Relaxed surfaces of GePt3 (Pm-3m)

Miller indices refer to the conventional cell with roughly a = 3.9 Å. A slab's termination, or an adsorbate's site, needn't be the most stable one. Unless it was free, the lattice is the bulk crystal's, which may come from another functional.

A (110) slab (12 Ge and 36 Pt atoms), relaxed in r2SCAN with the first 20 atoms held:
48
Lattice="6.8126 0 0 2.2709 6.423 0 0 0 30.9075" pbc="T T F"
Ge 0 0 12.672
Pt 2.271 1.606 12.672
Ge 4.542 3.212 12.672
Pt 6.813 4.817 12.672
Pt 4.542 0.803 14.063
Pt 6.813 2.409 14.063
Pt 2.271 4.014 14.063
Pt 4.542 5.62 14.063
Pt 0 0 15.454
Ge 2.271 1.606 15.454
Pt 4.542 3.212 15.454
Ge 6.813 4.817 15.454
Pt 4.542 0.803 16.844
Pt 6.813 2.409 16.844
Pt 2.271 4.014 16.844
Pt 4.542 5.62 16.844
Ge 0 0 18.235
Pt 2.271 1.606 18.235
Ge 4.542 3.212 18.235
Pt 6.813 4.817 18.235
Ge 0.366 0.259 7.377
Pt 2.486 1.758 7.724
Ge 6.578 4.651 7.85
Pt 4.84 0.539 8.372
Pt 2.122 4.384 8.372
Pt 6.807 2.434 8.622
Pt 4.564 5.607 8.622
Pt 4.334 3.064 9.543
Ge 2.227 1.575 10.103
Pt 0.08 0.057 10.192
Pt 4.339 0.669 11.118
Pt 2.077 3.868 11.118
Pt 6.476 2.511 11.34
Pt 4.526 5.268 11.34
Pt 6.476 2.511 19.567
Pt 4.526 5.268 19.567
Pt 4.339 0.669 19.79
Pt 2.077 3.868 19.79
Pt 0.08 0.057 20.715
Ge 2.227 1.575 20.804
Pt 4.334 3.064 21.364
Pt 6.807 2.434 22.285
Pt 4.564 5.607 22.285
Pt 4.84 0.539 22.535
Pt 2.122 4.384 22.535
Ge 6.578 4.651 23.058
Pt 2.486 1.758 23.183
Ge 0.366 0.259 23.53

A (110) slab (6 Ge and 18 Pt atoms), relaxed in r2SCAN with the first 8 atoms held:
24
Lattice="3.9333 0 0 0 5.5625 0 0 0 29.5168" pbc="T T F"
Ge 0 0 12.672
Pt 0 2.781 12.672
Pt 1.967 1.391 14.063
Pt 1.967 4.172 14.063
Pt 0 0 15.454
Ge 0 2.781 15.454
Pt 1.967 1.391 16.844
Pt 1.967 4.172 16.844
Ge 0 0 7.306
Pt 0 2.781 7.352
Pt 1.967 1.348 8.386
Pt 1.967 4.214 8.386
Pt 0 0 9.883
Ge 0 2.781 9.923
Pt 1.967 1.398 11.255
Pt 1.967 4.165 11.255
Pt 0 2.781 18.177
Ge 0 0 18.531
Pt 1.967 1.419 19.565
Pt 1.967 4.144 19.565
Pt 0 0 21.015
Pt 1.967 1.375 22.287
Pt 1.967 4.188 22.287
Ge 0 2.781 22.612

A (111) slab (7 Ge and 21 Pt atoms), relaxed in r2SCAN with the first 12 atoms held:
28
Lattice="5.5625 0 0 2.7812 4.8173 0 0 0 27.8453" pbc="T T F"
Ge 2.781 1.606 11.652
Pt 5.562 1.606 11.652
Pt 4.172 4.014 11.652
Pt 6.953 4.014 11.652
Ge 0 0 13.923
Pt 2.781 0 13.923
Pt 1.391 2.409 13.923
Pt 4.172 2.409 13.923
Pt 1.391 0.803 16.194
Pt 4.172 0.803 16.194
Pt 2.781 3.212 16.194
Ge 5.562 3.212 16.194
Ge 0 0 7.102
Pt 4.18 2.413 7.085
Pt 6.945 2.413 7.085
Pt 5.562 4.808 7.085
Ge 5.562 3.212 9.101
Pt 1.394 0.805 9.408
Pt 4.169 0.805 9.408
Pt 2.781 3.208 9.408
Pt 5.562 1.61 18.437
Pt 4.175 4.012 18.437
Pt 6.95 4.012 18.437
Ge 2.781 1.606 18.744
Ge 0 0 20.744
Pt 2.781 0.01 20.76
Pt 1.399 2.404 20.76
Pt 4.164 2.404 20.76

A (210) slab (14 Ge and 42 Pt atoms), relaxed in r2SCAN with the first 20 atoms held:
56
Lattice="7.8665 0 0 0 8.7951 0 0 0 26.5331" pbc="T T F"
Pt 1.967 2.639 11.508
Pt 5.9 2.639 11.508
Ge 0 7.036 11.508
Ge 3.933 7.036 11.508
Pt 0 0.88 12.387
Pt 3.933 0.88 12.387
Pt 1.967 5.277 12.387
Pt 5.9 5.277 12.387
Ge 0 3.518 13.267
Ge 3.933 3.518 13.267
Pt 1.967 7.916 13.267
Pt 5.9 7.916 13.267
Pt 1.967 1.759 14.146
Pt 5.9 1.759 14.146
Pt 0 6.157 14.146
Pt 3.933 6.157 14.146
Ge 0 0 15.026
Ge 3.933 0 15.026
Pt 1.967 4.398 15.026
Pt 5.9 4.398 15.026
Pt 1.773 7.019 7.34
Pt 7.722 3.177 7.807
Ge 3.628 5.485 7.815
Ge 7.684 5.579 7.891
Ge 3.767 1.694 8.025
Pt 1.463 0.969 8.151
Pt 6.157 1.014 8.316
Pt 5.177 3.595 8.3
Pt 3.873 8.163 8.676
Pt 2.309 3.58 8.812
Pt 7.738 7.777 9.098
Pt 5.609 6.076 9.27
Pt 2.224 6.19 9.833
Ge 7.832 2.031 9.992
Pt 7.816 4.689 10.422
Pt 5.716 8.573 10.677
Pt 1.988 8.781 10.681
Pt 3.994 4.329 10.763
Pt 0.061 2.707 15.77
Pt 5.921 7.05 15.852
Pt 1.783 7.258 15.856
Pt 3.882 2.347 16.111
Ge 3.899 5.005 16.541
Pt 6.157 0.846 16.7
Pt 1.676 0.96 17.263
Pt 3.805 8.054 17.435
Pt 6.242 3.456 17.721
Pt 7.806 7.668 17.857
Pt 1.243 3.441 18.233
Pt 2.224 6.022 18.217
Pt 5.396 6.067 18.382
Ge 7.7 5.342 18.508
Ge 3.751 1.457 18.642
Ge 7.561 1.551 18.718
Pt 3.789 3.859 18.726
Pt 5.706 0.017 19.193

A (221) slab (8 Ge and 24 Pt atoms), relaxed in r2SCAN with the first 12 atoms held:
32
Lattice="5.5625 0 0 2.7812 8.3437 0 0 0 24.0532" pbc="T T F"
Ge 2.781 6.49 10.388
Pt 5.562 6.49 10.388
Pt 1.391 4.172 11.043
Pt 4.172 4.172 11.043
Pt 2.781 1.854 11.699
Ge 5.562 1.854 11.699
Pt 4.172 7.88 12.354
Pt 6.953 7.88 12.354
Pt 2.781 5.562 13.01
Ge 5.562 5.562 13.01
Pt 1.391 3.245 13.665
Pt 4.172 3.245 13.665
Pt 1.366 1.311 7.301
Pt 4.196 1.311 7.301
Ge 2.781 3.313 7.401
Ge 5.562 7.5 7.867
Pt 2.781 7.303 8.018
Pt 4.206 5.033 8.373
Pt 6.919 5.033 8.373
Pt 5.562 2.816 9.102
Pt 1.403 0.526 9.833
Pt 4.159 0.526 9.833
Ge 2.781 0.961 14.206
Pt 5.562 0.995 14.286
Pt 4.124 7.034 15.092
Pt 7.001 7.034 15.092
Pt 5.562 4.859 15.517
Ge 2.781 4.802 15.621
Pt 1.398 2.695 16.342
Pt 4.165 2.695 16.342
Pt 2.781 0.408 16.597
Ge 5.562 0.561 16.76
